Relaxed crystal structures

CuPdO2 (Pmna), relaxed in r2SCAN+U:
{"group": "Pmna", "cell": {"a": 5.253, "b": 4.212, "c": 8.43}, "sites": [["Cu", "4h", 0, 0.2344, 0.1287], ["Pd", "4h", 0, 0.7426, 0.3738], ["O", "4e", 0.2429, 0, 0], ["O", "4g", 0.25, 0.4804, 0.25]]}

CuPtO2 (Pmna), relaxed in r2SCAN+U:
{"group": "Pmna", "cell": {"a": 5.215, "b": 4.288, "c": 8.515}, "sites": [["Cu", "4h", 0, 0.224, 0.132], ["Pt", "4h", 0, 0.7404, 0.3736], ["O", "4e", 0.2475, 0, 0], ["O", "4g", 0.25, 0.4802, 0.25]]}

Cu2MgO4 (P2/c), relaxed in r2SCAN+U:
{"group": "P2/c", "cell": {"a": 5.697, "b": 5.338, "c": 5.793, "beta": 120.65}, "sites": [["Mg", "2f", 0.5, 0.8572, 0.25], ["Cu", "2e", 0, 0.1315, 0.25], ["Cu", "2e", 0, 0.6292, 0.25], ["O", "4g", 0.7478, 0.8848, 0.0742], ["O", "4g", 0.7691, 0.3768, 0.0519]]}

Cu2HgO4 (I41/a), relaxed in r2SCAN+U:
{"group": "I4_1/a", "origin": 2, "cell": {"a": 5.759, "c": 9.356}, "sites": [["Hg", "4b", 0, 0.25, 0.625], ["Cu", "8c", 0, 0, 0], ["O", "16f", 0.2726, 0.1145, 0.0731]]}

Cu2CdO4 (P42/mmc), relaxed in r2SCAN+U:
{"group": "P4_2/mmc", "cell": {"a": 5.818, "c": 5.161}, "sites": [["Cd", "2c", 0, 0.5, 0], ["Cu", "4k", 0.2849, 0.5, 0.5], ["O", "8n", 0.2751, 0.2751, 0.25]]}

Cu2CdO4 (P2/c), relaxed in r2SCAN+U:
{"group": "P2/c", "cell": {"a": 5.92, "b": 5.374, "c": 6.076, "beta": 117.35}, "sites": [["Cd", "2f", 0.5, 0.8243, 0.25], ["Cu", "2e", 0, 0.1345, 0.25], ["Cu", "2e", 0, 0.6327, 0.25], ["O", "4g", 0.7711, 0.8867, 0.0884], ["O", "4g", 0.7807, 0.3812, 0.0872]]}
